Relaxed crystal structures

CoPd (P4/nmm), relaxed in r2SCAN:
{"group": "P4/nmm", "origin": 2, "cell": {"a": 2.66, "c": 7.324}, "sites": [["Co", "2c", 0.25, 0.25, 0.1064], ["Pd", "2c", 0.25, 0.25, 0.644]]}

CoPt (P4/nmm), relaxed in r2SCAN:
{"group": "P4/nmm", "origin": 2, "cell": {"a": 2.722, "c": 7.121}, "sites": [["Co", "2c", 0.25, 0.25, 0.1014], ["Pt", "2c", 0.25, 0.25, 0.6474]]}

Co5Pt4 (C2/m), relaxed in r2SCAN:
{"group": "C2/m", "cell": {"a": 4.6, "b": 7.989, "c": 6.431, "beta": 89.63}, "sites": [["Co", "2a", 0, 0, 0], ["Co", "4g", 0, 0.35, 0], ["Co", "4i", 0.3269, 0, 0.3152], ["Pt", "8j", 0.3268, 0.3344, 0.3201]]}

Co5Pt4 (Cmcm), relaxed in r2SCAN:
{"group": "Cmcm", "cell": {"a": 8.038, "b": 4.589, "c": 12.802}, "sites": [["Co", "4c", 0, 0.4926, 0.25], ["Co", "8g", 0.3403, 0.5188, 0.25], ["Co", "8f", 0, 0.1732, 0.0941], ["Pt", "16h", 0.3357, 0.176, 0.0902]]}

CoPt (P63/mmc), relaxed in r2SCAN:
{"group": "P6_3/mmc", "cell": {"a": 5.359, "c": 12.947}, "sites": [["Co", "2b", 0, 0, 0.25], ["Co", "6h", 0.4925, -0.015, 0.25], ["Co", "4f", "1/3", "2/3", 0.0963], ["Pt", "12k", 0.8327, 0.6654, 0.0905]]}

Co5Ir4 (Cmcm), relaxed in r2SCAN:
{"group": "Cmcm", "cell": {"a": 7.825, "b": 4.526, "c": 12.676}, "sites": [["Co", "4c", 0, 0.4936, 0.25], ["Co", "8g", 0.3364, 0.5079, 0.25], ["Co", "8f", 0, 0.1721, 0.0931], ["Ir", "16h", 0.3339, 0.1709, 0.0882]]}

CoPd (P-3m1), relaxed in r2SCAN:
{"group": "P-3m1", "cell": {"a": 2.668, "c": 8.49}, "sites": [["Co", "2d", "1/3", "2/3", 0.1098], ["Pd", "2d", "1/3", "2/3", 0.6414]]}

Co2Pt (C2/m), relaxed in r2SCAN:
{"group": "C2/m", "cell": {"a": 4.561, "b": 7.897, "c": 8.369, "beta": 89.71}, "sites": [["Co", "4i", 0.1685, 0, 0.1414], ["Co", "4i", 0.8414, 0, 0.3866], ["Co", "8j", 0.8305, 0.3373, 0.3876], ["Pt", "8j", 0.1693, 0.3339, 0.1387]]}

Co5Pt4 (I4/mmm), relaxed in r2SCAN:
{"group": "I4/mmm", "cell": {"a": 7.86, "c": 3.794}, "sites": [["Co", "2a", 0, 0, 0], ["Co", "8h", 0.3431, 0.3431, 0], ["Pt", "8i", 0.3201, 0, 0]]}

Co5Pt4 (P4/mmm), relaxed in r2SCAN:
{"group": "P4/mmm", "cell": {"a": 7.994, "c": 3.689}, "sites": [["Co", "1a", 0, 0, 0], ["Co", "4k", 0.1545, 0.1545, 0.5], ["Co", "4o", 0.1631, 0.5, 0.5], ["Co", "1d", 0.5, 0.5, 0.5], ["Pt", "4l", 0.328, 0, 0], ["Pt", "4j", 0.3321, 0.3321, 0]]}
